Relaxed structures from a DFT study of Sc on In's site at the I1 stacking fault on (0001) in InN (P63mc)

They can include metastable forms and reference structures, such as a clean host or a free molecule. Learned potentials proposed many of the starting structures, and made any amorphous part.

A guest at one site (In107N108Sc), relaxed in r2SCAN:
216
Lattice="10.6427 -6.1446 0 0 12.2892 0 -1.7738 1.0241 25.7689" pbc="T T T"
N 5.321 -3.073 2.162
N 8.869 -3.073 2.161
N 0 0 2.161
N 3.547 0 2.162
N 7.095 -0.001 2.162
N 1.773 3.072 2.161
N 5.321 3.072 2.162
N 8.868 3.072 2.162
N -0.001 6.144 2.161
N 3.547 6.144 2.161
N 7.094 6.144 2.162
N 1.773 9.216 2.162
In 7.095 -4.097 2.854
In 1.773 -1.024 2.855
In 5.32 -1.024 2.854
In 8.869 -1.025 2.855
In 0 2.048 2.854
In 3.547 2.048 2.854
In 7.094 2.048 2.854
In 1.773 5.12 2.854
In 5.321 5.12 2.855
In 8.869 5.12 2.854
In -0.001 8.192 2.854
In 3.547 8.192 2.854
N 7.096 -4.096 5.024
N 1.773 -1.024 5.025
N 5.32 -1.024 5.025
N 8.869 -1.025 5.025
N 0.001 2.048 5.024
N 3.546 2.048 5.024
N 7.094 2.048 5.025
N 1.773 5.119 5.024
N 5.32 5.12 5.025
N 8.869 5.121 5.025
N -0.001 8.191 5.024
N 3.547 8.191 5.025
In 5.321 -3.073 5.716
In 8.87 -3.073 5.718
In 0 0.001 5.718
In 3.547 0.001 5.718
In 7.095 0 5.715
In 1.773 3.072 5.721
In 5.319 3.071 5.718
In 8.868 3.072 5.716
In 0.001 6.143 5.718
In 3.546 6.143 5.718
In 7.095 6.144 5.716
In 1.773 9.217 5.716
N 5.321 -3.073 7.886
N 8.871 -3.074 7.889
N -0.001 0.002 7.889
N 3.547 0.002 7.889
N 7.095 -0.001 7.885
N 1.773 3.072 7.889
N 5.319 3.07 7.889
N 8.868 3.072 7.886
N 0.002 6.143 7.889
N 3.545 6.143 7.889
N 7.094 6.144 7.885
N 1.773 9.217 7.885
In 7.095 -4.097 8.578
In 1.773 -1.024 8.578
In 5.321 -1.024 8.578
In 8.869 -1.025 8.578
In 0 2.048 8.59
In 3.547 2.048 8.59
In 7.094 2.048 8.578
In 1.773 5.12 8.59
In 5.321 5.12 8.578
In 8.869 5.121 8.578
In 0 8.192 8.578
In 3.547 8.192 8.578
N 7.099 -4.095 10.747
N 1.774 -1.024 10.746
N 5.318 -1.022 10.747
N 8.869 -1.025 10.746
N 7.091 2.05 10.747
N 5.32 5.12 10.746
N 8.872 5.123 10.747
N 0 8.188 10.747
N 3.547 8.188 10.747
N 0.042 2.072 10.765
N 3.505 2.072 10.765
N 1.773 5.072 10.765
In 5.321 -3.073 11.441
In 8.879 -3.077 11.438
In 0.001 0.01 11.438
In 3.546 0.01 11.438
In 7.096 -0.001 11.44
Sc 1.773 3.072 11.426
In 5.311 3.068 11.438
In 8.869 3.072 11.441
In 0.008 6.138 11.438
In 3.539 6.138 11.438
In 7.094 6.144 11.44
In 1.773 9.218 11.44
N 1.773 3.072 13.543
N 5.321 -3.073 13.615
N 8.87 -3.074 13.614
N -0.001 0.001 13.614
N 3.548 0.001 13.614
N 7.096 -0.001 13.615
N 5.32 3.071 13.614
N 8.868 3.072 13.615
N 0.001 6.144 13.614
N 3.546 6.144 13.614
N 7.094 6.143 13.615
N 1.773 9.218 13.615
In 3.547 -2.046 14.311
In 7.097 -2.05 14.311
In 1.773 1.036 14.299
In 5.322 1.023 14.312
In 8.87 1.022 14.311
In 0.01 4.09 14.299
In 3.536 4.09 14.299
In 7.092 4.095 14.312
In 1.773 7.169 14.312
In 5.319 7.167 14.312
In 8.867 7.168 14.312
In 0 10.243 14.311
N 8.868 -5.121 16.481
N 3.547 -2.048 16.481
N 7.095 -2.049 16.481
N 1.773 1.027 16.47
N 5.321 1.023 16.481
N 8.869 1.023 16.481
N 0.003 4.094 16.47
N 3.544 4.094 16.47
N 7.094 4.096 16.481
N 1.773 7.168 16.481
N 5.32 7.168 16.481
N -0.001 10.241 16.481
In 5.321 -3.073 17.173
In 8.871 -3.072 17.169
In 0.001 0.001 17.169
In 3.545 0.001 17.169
In 7.095 -0.001 17.173
In 1.773 3.072 17.172
In 5.319 3.073 17.169
In 8.868 3.072 17.173
In 0 6.142 17.169
In 3.547 6.142 17.169
In 7.095 6.144 17.173
In 1.773 9.216 17.173
N 5.321 -3.073 19.343
N 8.87 -3.072 19.34
N 0.001 0 19.34
N 3.546 0 19.34
N 7.095 0 19.343
N 1.773 3.072 19.341
N 5.32 3.072 19.34
N 8.868 3.072 19.343
N 0 6.143 19.34
N 3.547 6.143 19.34
N 7.095 6.144 19.343
N 1.773 9.216 19.343
In 8.869 -5.121 20.033
In 3.547 -2.048 20.034
In 7.095 -2.049 20.034
In 1.773 1.024 20.035
In 5.32 1.024 20.033
In 8.869 1.023 20.034
In 0 4.096 20.035
In 3.547 4.096 20.035
In 7.094 4.095 20.034
In 1.773 7.167 20.033
In 5.32 7.168 20.034
In -0.001 10.241 20.034
N 8.868 -5.121 22.204
N 3.547 -2.048 22.204
N 7.095 -2.049 22.204
N 1.773 1.024 22.205
N 5.32 1.024 22.204
N 8.869 1.023 22.204
N -0.001 4.096 22.205
N 3.547 4.096 22.205
N 7.094 4.096 22.204
N 1.773 7.168 22.204
N 5.32 7.168 22.204
N -0.001 10.241 22.204
In 5.321 -3.073 22.897
In 8.868 -3.073 22.897
In -0.001 -0.001 22.897
In 3.547 0 22.898
In 7.094 0 22.896
In 1.773 3.072 22.898
In 5.321 3.071 22.898
In 8.868 3.072 22.897
In 0 6.144 22.897
In 3.547 6.144 22.897
In 7.095 6.144 22.897
In 1.773 9.216 22.897
N 5.321 -3.073 25.067
N 8.868 -3.073 25.067
N -0.001 -0.001 25.068
N 3.547 0 25.068
N 7.095 0 25.067
N 1.773 3.072 25.068
N 5.321 3.072 25.068
N 8.869 3.072 25.067
N 0 6.144 25.067
N 3.547 6.144 25.068
N 7.095 6.144 25.067
N 1.773 9.216 25.067
In 8.868 -5.121 25.76
In 3.547 -2.049 25.76
In 7.095 -2.049 25.76
In 1.773 1.024 25.76
In 5.321 1.023 25.761
In 8.868 1.024 25.76
In -0.001 4.096 25.76
In 3.547 4.096 25.76
In 7.095 4.096 25.76
In 1.773 7.168 25.76
In 5.321 7.168 25.76
In -0.001 10.24 25.76

A guest at one site (In107N108Sc), relaxed in r2SCAN:
216
Lattice="10.6427 -6.1446 0 0 12.2892 0 -1.7738 1.0241 25.7689" pbc="T T T"
N 5.321 -3.073 2.16
N 8.869 -3.073 2.159
N 0 0 2.159
N 3.548 0 2.159
N 7.095 0 2.16
N 1.774 3.072 2.159
N 5.322 3.072 2.16
N 8.869 3.072 2.159
N 0 6.144 2.159
N 3.548 6.144 2.159
N 7.095 6.144 2.159
N 1.774 9.216 2.16
In 7.095 -4.097 2.852
In 1.774 -1.024 2.852
In 5.321 -1.024 2.852
In 8.869 -1.024 2.852
In 0 2.048 2.852
In 3.548 2.048 2.852
In 7.095 2.048 2.853
In 1.774 5.12 2.852
In 5.322 5.12 2.852
In 8.869 5.12 2.852
In 0 8.192 2.852
In 3.548 8.192 2.853
N 7.095 -4.096 5.023
N 1.774 -1.024 5.022
N 5.321 -1.024 5.022
N 8.869 -1.024 5.023
N 0 2.048 5.022
N 3.548 2.048 5.022
N 7.096 2.048 5.023
N 1.774 5.12 5.022
N 5.322 5.12 5.023
N 8.869 5.121 5.022
N 0 8.192 5.023
N 3.548 8.192 5.023
In 5.321 -3.072 5.715
In 8.87 -3.073 5.715
In 0 0 5.715
In 3.547 0 5.715
In 7.095 0 5.715
In 1.774 3.072 5.715
In 5.321 3.072 5.715
In 8.869 3.073 5.715
In 0.001 6.144 5.715
In 3.547 6.144 5.715
In 7.096 6.144 5.715
In 1.774 9.217 5.715
N 5.321 -3.071 7.885
N 8.87 -3.073 7.885
N 0.001 0 7.884
N 3.547 0 7.884
N 7.094 0 7.885
N 1.774 3.071 7.884
N 5.321 3.072 7.885
N 8.87 3.074 7.885
N 0.001 6.143 7.885
N 3.547 6.143 7.885
N 7.097 6.144 7.885
N 1.774 9.218 7.885
In 7.095 -4.096 8.576
In 1.774 -1.023 8.58
In 5.319 -1.023 8.58
In 8.868 -1.024 8.576
In 0.001 2.048 8.58
In 3.547 2.048 8.58
In 7.096 2.049 8.576
In 1.774 5.117 8.58
In 5.322 5.12 8.576
In 8.872 5.122 8.58
In 0.001 8.192 8.576
In 3.547 8.192 8.576
N 7.093 -4.095 10.745
N 1.774 -1.024 10.748
N 8.867 -1.023 10.745
N 0 2.048 10.748
N 3.548 2.048 10.748
N 7.097 2.05 10.745
N 5.324 5.121 10.745
N 0.001 8.19 10.745
N 3.547 8.19 10.745
N 5.315 -1.02 10.751
N 1.774 5.113 10.751
N 8.876 5.124 10.751
In 5.319 -3.072 11.441
In 8.868 -3.072 11.44
In 7.093 0.002 11.441
In 5.323 3.073 11.44
In 8.872 3.073 11.441
In 0 6.142 11.441
In 3.548 6.142 11.441
In 7.097 6.146 11.441
In 1.774 9.215 11.44
In 0.005 0.002 11.457
In 3.543 0.003 11.457
In 1.774 3.067 11.457
N 5.317 -3.07 13.616
N 8.868 -3.072 13.615
N 0.047 0.027 13.64
N 3.501 0.027 13.64
N 7.09 0.003 13.616
N 1.774 3.018 13.64
N 5.322 3.073 13.615
N 8.874 3.075 13.616
N 0 6.139 13.616
N 3.548 6.139 13.616
N 7.1 6.147 13.616
N 1.774 9.215 13.615
In 8.88 -5.123 14.31
In 3.544 -2.038 14.31
In 7.095 -2.048 14.312
Sc 1.774 1.024 14.323
In 5.31 1.021 14.31
In 8.869 1.024 14.313
In 0.008 4.088 14.31
In 3.54 4.088 14.31
In 7.096 4.096 14.312
In 1.774 7.168 14.312
In 5.321 7.168 14.313
In 0.003 10.252 14.31
N 1.774 1.024 16.425
N 8.87 -5.121 16.48
N 3.547 -2.047 16.48
N 7.094 -2.048 16.481
N 5.32 1.024 16.48
N 8.869 1.024 16.482
N 0.001 4.095 16.48
N 3.547 4.095 16.48
N 7.096 4.097 16.481
N 1.774 7.167 16.481
N 5.321 7.168 16.482
N 0.001 10.242 16.48
In 5.32 -3.071 17.172
In 8.868 -3.072 17.171
In 0.008 0.004 17.166
In 3.539 0.004 17.166
In 7.093 0.001 17.172
In 1.774 3.062 17.166
In 5.322 3.072 17.171
In 8.87 3.073 17.172
In 0 6.142 17.172
In 3.547 6.142 17.172
In 7.097 6.145 17.172
In 1.774 9.216 17.171
N 5.321 -3.072 19.342
N 8.869 -3.073 19.341
N 0.002 0.001 19.336
N 3.545 0.001 19.336
N 7.095 0 19.342
N 1.774 3.069 19.336
N 5.321 3.072 19.34
N 8.869 3.072 19.342
N 0 6.144 19.342
N 3.548 6.144 19.342
N 7.096 6.144 19.342
N 1.774 9.217 19.341
In 8.87 -5.121 20.031
In 3.547 -2.047 20.031
In 7.095 -2.049 20.033
In 1.774 1.024 20.035
In 5.32 1.023 20.031
In 8.869 1.024 20.033
In 0.001 4.095 20.031
In 3.547 4.095 20.031
In 7.095 4.096 20.033
In 1.774 7.169 20.033
In 5.321 7.168 20.033
In 0 10.242 20.031
N 8.87 -5.121 22.202
N 3.547 -2.048 22.202
N 7.095 -2.049 22.203
N 1.774 1.024 22.204
N 5.321 1.023 22.202
N 8.869 1.024 22.203
N 0.001 4.096 22.202
N 3.547 4.096 22.202
N 7.095 4.096 22.203
N 1.774 7.169 22.203
N 5.321 7.168 22.203
N 0 10.241 22.202
In 5.321 -3.072 22.895
In 8.869 -3.073 22.895
In 0 0 22.896
In 3.548 0 22.896
In 7.095 0 22.895
In 1.774 3.072 22.896
In 5.321 3.072 22.895
In 8.869 3.072 22.895
In 0 6.144 22.895
In 3.548 6.144 22.895
In 7.095 6.144 22.895
In 1.774 9.217 22.895
N 5.321 -3.072 25.065
N 8.869 -3.073 25.065
N 0 0 25.066
N 3.548 0 25.066
N 7.095 0 25.065
N 1.774 3.072 25.066
N 5.321 3.072 25.065
N 8.869 3.072 25.065
N 0 6.144 25.065
N 3.548 6.144 25.065
N 7.095 6.144 25.065
N 1.774 9.217 25.065
In 3.548 -2.049 25.759
In 7.095 -2.048 25.758
In -1.774 1.024 25.758
In 1.774 1.024 25.758
In 5.322 1.024 25.759
In 0 4.096 25.758
In 3.548 4.096 25.759
In 7.095 4.096 25.758
In -1.774 7.168 25.758
In 1.774 7.168 25.758
In 5.321 7.168 25.758
In 0 10.24 25.759

A guest at one site (In107N108Sc), relaxed in r2SCAN:
216
Lattice="10.6427 -6.1446 0 0 12.2892 0 -1.7738 1.0241 25.7689" pbc="T T T"
N 5.321 -3.071 2.162
N 8.87 -3.073 2.162
N 0.001 0 2.163
N 3.548 0.001 2.162
N 7.094 0 2.163
N 1.775 3.071 2.162
N 5.32 3.071 2.162
N 8.868 3.071 2.162
N 0.001 6.144 2.162
N 3.548 6.143 2.163
N 7.094 6.144 2.162
N 1.774 9.218 2.162
In 7.095 -4.097 2.853
In 1.775 -1.023 2.856
In 5.32 -1.023 2.857
In 8.869 -1.024 2.853
In 0.002 2.049 2.856
In 3.548 2.048 2.86
In 7.093 2.049 2.856
In 1.774 5.118 2.856
In 5.321 5.118 2.856
In 8.869 5.12 2.853
In 0 8.193 2.853
In 3.548 8.193 2.853
N 7.095 -4.096 5.023
N 1.777 -1.023 5.027
N 5.319 -1.023 5.027
N 8.869 -1.024 5.023
N 0.003 2.05 5.027
N 3.548 2.048 5.029
N 7.093 2.05 5.027
N 1.774 5.117 5.027
N 5.322 5.118 5.027
N 8.869 5.121 5.023
N 0 8.193 5.023
N 3.548 8.193 5.023
In 5.321 -3.072 5.715
In 8.869 -3.072 5.715
In 0 0 5.715
In 3.548 0 5.729
In 7.095 0 5.715
In 1.774 3.072 5.729
In 5.321 3.072 5.729
In 8.869 3.072 5.715
In 0 6.144 5.715
In 3.548 6.145 5.715
In 7.095 6.144 5.715
In 1.774 9.217 5.715
N 5.321 -3.068 7.884
N 8.872 -3.074 7.884
N 0 0 7.883
N 3.548 0.047 7.905
N 7.096 0 7.884
N 1.815 3.049 7.905
N 5.281 3.049 7.905
N 8.866 3.071 7.885
N 0.003 6.143 7.884
N 3.548 6.145 7.884
N 7.092 6.143 7.885
N 1.774 9.221 7.885
In 7.095 -4.096 8.576
In 1.781 -1.018 8.572
In 5.315 -1.018 8.572
In 8.869 -1.024 8.575
Sc 3.548 2.049 8.565
In 0.009 2.051 8.572
In 7.087 2.051 8.572
In 1.776 5.111 8.572
In 5.32 5.112 8.572
In 8.869 5.121 8.575
In 0 8.193 8.576
In 3.548 8.193 8.575
N 7.095 -4.096 10.744
N 1.774 -1.023 10.742
N 5.321 -1.023 10.742
N 8.87 -1.025 10.744
N 0.001 2.048 10.742
N 3.548 2.048 10.672
N 7.094 2.048 10.742
N 1.775 5.12 10.742
N 5.321 5.12 10.742
N 8.868 5.12 10.744
N 0 8.193 10.744
N 3.548 8.194 10.744
In 5.321 -3.07 11.437
In 8.871 -3.074 11.437
In -0.001 -0.001 11.436
In 3.548 0.012 11.425
In 7.096 0 11.436
In 1.784 3.066 11.425
In 5.311 3.066 11.425
In 8.867 3.071 11.437
In 0.002 6.143 11.437
In 3.548 6.145 11.436
In 7.093 6.143 11.437
In 1.774 9.219 11.437
N 5.322 -3.071 13.613
N 8.87 -3.073 13.613
N -0.001 0 13.612
N 3.548 0.003 13.603
N 7.096 0 13.612
N 1.777 3.07 13.603
N 5.318 3.07 13.603
N 8.868 3.071 13.613
N 0.001 6.144 13.613
N 3.548 6.145 13.612
N 7.094 6.144 13.613
N 1.773 9.218 13.613
In 3.547 -2.045 14.307
In 7.096 -2.048 14.311
In 1.774 1.024 14.308
In 5.321 1.024 14.308
In 8.869 1.023 14.311
In 0.003 4.094 14.307
In 3.547 4.096 14.308
In 7.092 4.094 14.307
In 1.774 7.169 14.311
In 5.321 7.169 14.311
In 8.868 7.167 14.311
In -0.001 10.241 14.311
N 8.869 -5.121 16.48
N 3.547 -2.047 16.477
N 7.095 -2.048 16.48
N 1.774 1.024 16.478
N 5.321 1.024 16.478
N 8.869 1.023 16.48
N 0.001 4.095 16.477
N 3.547 4.096 16.478
N 7.094 4.095 16.477
N 1.774 7.169 16.48
N 5.321 7.169 16.48
N -0.001 10.241 16.48
In 5.321 -3.072 17.172
In 8.87 -3.072 17.172
In 0 0 17.172
In 3.547 0 17.172
In 7.095 0 17.172
In 1.774 3.072 17.172
In 5.321 3.072 17.172
In 8.868 3.072 17.172
In 0 6.144 17.172
In 3.547 6.144 17.172
In 7.095 6.143 17.172
In 1.774 9.217 17.172
N 5.321 -3.072 19.342
N 8.869 -3.072 19.342
N 0 0 19.342
N 3.548 0 19.342
N 7.095 0 19.342
N 1.774 3.072 19.342
N 5.321 3.072 19.342
N 8.869 3.072 19.342
N 0 6.144 19.342
N 3.548 6.144 19.342
N 7.095 6.144 19.342
N 1.774 9.217 19.342
In 8.869 -5.121 20.035
In 3.547 -2.048 20.036
In 7.095 -2.048 20.035
In 1.774 1.024 20.035
In 5.321 1.024 20.036
In 8.869 1.024 20.035
In 0 4.096 20.035
In 3.547 4.096 20.035
In 7.095 4.096 20.036
In 1.774 7.168 20.035
In 5.321 7.168 20.035
In 0 10.241 20.035
N 8.869 -5.121 22.205
N 3.547 -2.048 22.206
N 7.095 -2.048 22.205
N 1.774 1.024 22.205
N 5.321 1.024 22.205
N 8.869 1.024 22.205
N 0 4.096 22.205
N 3.547 4.096 22.205
N 7.095 4.096 22.206
N 1.774 7.168 22.205
N 5.321 7.168 22.205
N 0 10.241 22.205
In 5.321 -3.073 22.898
In 8.869 -3.073 22.898
In 0 0 22.898
In 3.547 0 22.898
In 7.095 0 22.898
In 1.774 3.072 22.898
In 5.321 3.072 22.898
In 8.869 3.072 22.898
In 0 6.144 22.898
In 3.547 6.144 22.898
In 7.095 6.144 22.898
In 1.774 9.216 22.898
N 5.321 -3.072 25.068
N 8.869 -3.073 25.068
N 0 0 25.068
N 3.547 0 25.068
N 7.095 0 25.069
N 1.774 3.072 25.067
N 5.321 3.072 25.068
N 8.869 3.072 25.068
N 0 6.144 25.068
N 3.547 6.144 25.068
N 7.095 6.145 25.069
N 1.774 9.216 25.069
In 3.548 -2.048 25.761
In 7.096 -2.049 25.761
In -1.773 1.024 25.762
In 1.774 1.024 25.761
In 5.321 1.024 25.762
In 0 4.096 25.761
In 3.547 4.096 25.761
In 7.095 4.096 25.761
In -1.773 7.168 25.761
In 1.774 7.168 25.762
In 5.321 7.168 25.761
In 0 10.241 25.761

A guest at one site (In107N108Sc), relaxed in r2SCAN:
216
Lattice="10.6427 -6.1446 0 0 12.2892 0 -1.7738 1.0241 25.7689" pbc="T T T"
N 5.322 -3.072 2.158
N 8.869 -3.073 2.158
N 0 0 2.158
N 3.548 0 2.159
N 7.095 0 2.158
N 1.774 3.072 2.159
N 5.322 3.072 2.159
N 8.869 3.072 2.158
N 0 6.144 2.158
N 3.548 6.144 2.158
N 7.095 6.144 2.158
N 1.774 9.217 2.158
In 7.095 -4.097 2.851
In 1.774 -1.025 2.851
In 5.322 -1.025 2.851
In 8.869 -1.024 2.85
In 0 2.048 2.851
In 3.548 2.048 2.851
In 7.096 2.048 2.851
In 1.774 5.12 2.851
In 5.322 5.12 2.851
In 8.869 5.12 2.85
In 0 8.192 2.851
In 3.548 8.192 2.85
N 7.096 -4.097 5.021
N 1.774 -1.025 5.022
N 5.322 -1.024 5.022
N 8.869 -1.024 5.021
N 0.001 2.048 5.021
N 3.548 2.048 5.022
N 7.096 2.048 5.022
N 1.774 5.12 5.021
N 5.322 5.12 5.022
N 8.869 5.12 5.021
N 0 8.192 5.021
N 3.548 8.192 5.021
In 5.322 -3.073 5.714
In 8.869 -3.073 5.714
In 0 0 5.714
In 3.548 0 5.714
In 7.096 0 5.714
In 1.774 3.072 5.714
In 5.322 3.072 5.714
In 8.869 3.072 5.714
In 0 6.144 5.714
In 3.548 6.144 5.714
In 7.096 6.144 5.714
In 1.774 9.216 5.714
N 5.322 -3.073 7.885
N 8.87 -3.073 7.884
N 0.001 0 7.884
N 3.548 0 7.884
N 7.095 0 7.885
N 1.774 3.072 7.884
N 5.321 3.072 7.884
N 8.869 3.072 7.885
N 0.001 6.144 7.884
N 3.548 6.144 7.884
N 7.096 6.144 7.885
N 1.774 9.216 7.885
In 7.096 -4.096 8.577
In 1.774 -1.024 8.577
In 5.321 -1.024 8.577
In 8.87 -1.024 8.577
In 0.001 2.048 8.578
In 3.548 2.048 8.578
In 7.095 2.048 8.577
In 1.774 5.12 8.578
In 5.322 5.12 8.577
In 8.87 5.12 8.577
In 0 8.192 8.577
In 3.548 8.192 8.577
N 7.097 -4.095 10.747
N 1.774 -1.025 10.747
N 5.32 -1.024 10.747
N 8.869 -1.024 10.747
N 0.001 2.048 10.748
N 3.547 2.048 10.748
N 7.094 2.049 10.747
N 1.774 5.119 10.748
N 5.322 5.121 10.747
N 8.871 5.121 10.747
N 0 8.191 10.747
N 3.549 8.191 10.747
In 5.322 -3.073 11.441
In 8.871 -3.071 11.444
In 0.002 0.001 11.445
In 3.546 0.001 11.445
In 7.095 0 11.441
In 1.774 3.072 11.448
In 5.32 3.073 11.444
In 8.869 3.072 11.442
In 0 6.142 11.445
In 3.548 6.142 11.444
In 7.096 6.145 11.441
In 1.774 9.216 11.441
N 5.322 -3.073 13.617
N 8.872 -3.071 13.621
N 0.003 0.001 13.621
N 3.545 0.001 13.621
N 7.095 0 13.616
N 1.774 3.072 13.623
N 5.319 3.074 13.621
N 8.869 3.072 13.617
N 0 6.141 13.621
N 3.548 6.141 13.621
N 7.096 6.145 13.617
N 1.774 9.216 13.617
In 8.869 -5.121 14.316
In 3.548 -2.048 14.315
In 7.096 -2.048 14.315
In 1.774 1.024 14.33
In 5.322 1.024 14.316
In 8.869 1.024 14.315
In 0.001 4.096 14.33
In 3.547 4.096 14.33
In 7.095 4.096 14.316
In 1.774 7.168 14.316
In 5.322 7.168 14.316
In 0.001 10.241 14.316
N 8.869 -5.121 16.484
N 7.099 -2.05 16.484
N 3.548 -2.045 16.484
N 5.322 1.024 16.484
N 8.872 1.022 16.484
N 1.774 1.071 16.505
N 0.041 4.073 16.505
N 3.507 4.073 16.505
N 7.092 4.094 16.484
N 1.774 7.169 16.484
N 5.318 7.166 16.484
N 0 10.245 16.484
In 5.321 -3.073 17.176
In 8.878 -3.07 17.172
In 0.007 0.006 17.172
In 3.541 0.006 17.172
In 7.095 0 17.175
Sc 1.774 3.072 17.166
In 5.313 3.075 17.172
In 8.869 3.072 17.176
In 0.002 6.135 17.172
In 3.546 6.135 17.172
In 7.096 6.144 17.175
In 1.774 9.216 17.175
N 5.321 -3.073 19.344
N 8.87 -3.072 19.342
N 0.001 0.001 19.342
N 3.547 0.001 19.342
N 7.096 -0.001 19.343
N 1.774 3.072 19.273
N 5.32 3.072 19.342
N 8.869 3.072 19.344
N 0.001 6.143 19.342
N 3.547 6.143 19.342
N 7.094 6.144 19.343
N 1.774 9.218 19.343
In 8.869 -5.121 20.032
In 3.547 -2.047 20.034
In 7.097 -2.049 20.034
In 1.774 1.036 20.023
In 5.322 1.023 20.032
In 8.871 1.022 20.034
In 0.011 4.09 20.023
In 3.537 4.09 20.023
In 7.093 4.095 20.034
In 1.774 7.169 20.032
In 5.32 7.167 20.034
In 0 10.243 20.034
N 8.869 -5.121 22.202
N 3.547 -2.048 22.204
N 7.096 -2.049 22.204
N 1.774 1.027 22.195
N 5.321 1.024 22.202
N 8.869 1.023 22.204
N 0.003 4.094 22.195
N 3.545 4.094 22.194
N 7.095 4.096 22.204
N 1.774 7.168 22.202
N 5.321 7.168 22.204
N 0 10.241 22.204
In 5.322 -3.073 22.895
In 8.871 -3.072 22.892
In 0.002 0.001 22.892
In 3.546 0.001 22.892
In 7.095 0 22.895
In 1.774 3.072 22.896
In 5.319 3.073 22.892
In 8.869 3.072 22.895
In 0.001 6.142 22.892
In 3.547 6.142 22.892
In 7.096 6.144 22.895
In 1.774 9.216 22.895
N 5.322 -3.073 25.065
N 8.87 -3.072 25.063
N 0.001 0 25.063
N 3.547 0 25.063
N 7.095 0 25.065
N 1.774 3.072 25.065
N 5.321 3.072 25.063
N 8.869 3.072 25.065
N 0 6.143 25.063
N 3.548 6.143 25.063
N 7.096 6.144 25.065
N 1.774 9.216 25.065
In 3.548 -2.048 25.757
In 7.096 -2.049 25.757
In -1.773 1.024 25.756
In 1.774 1.024 25.758
In 5.321 1.024 25.756
In 0 4.096 25.758
In 3.548 4.096 25.758
In 7.095 4.096 25.757
In -1.773 7.168 25.757
In 1.774 7.167 25.756
In 5.321 7.168 25.757
In 0 10.241 25.757
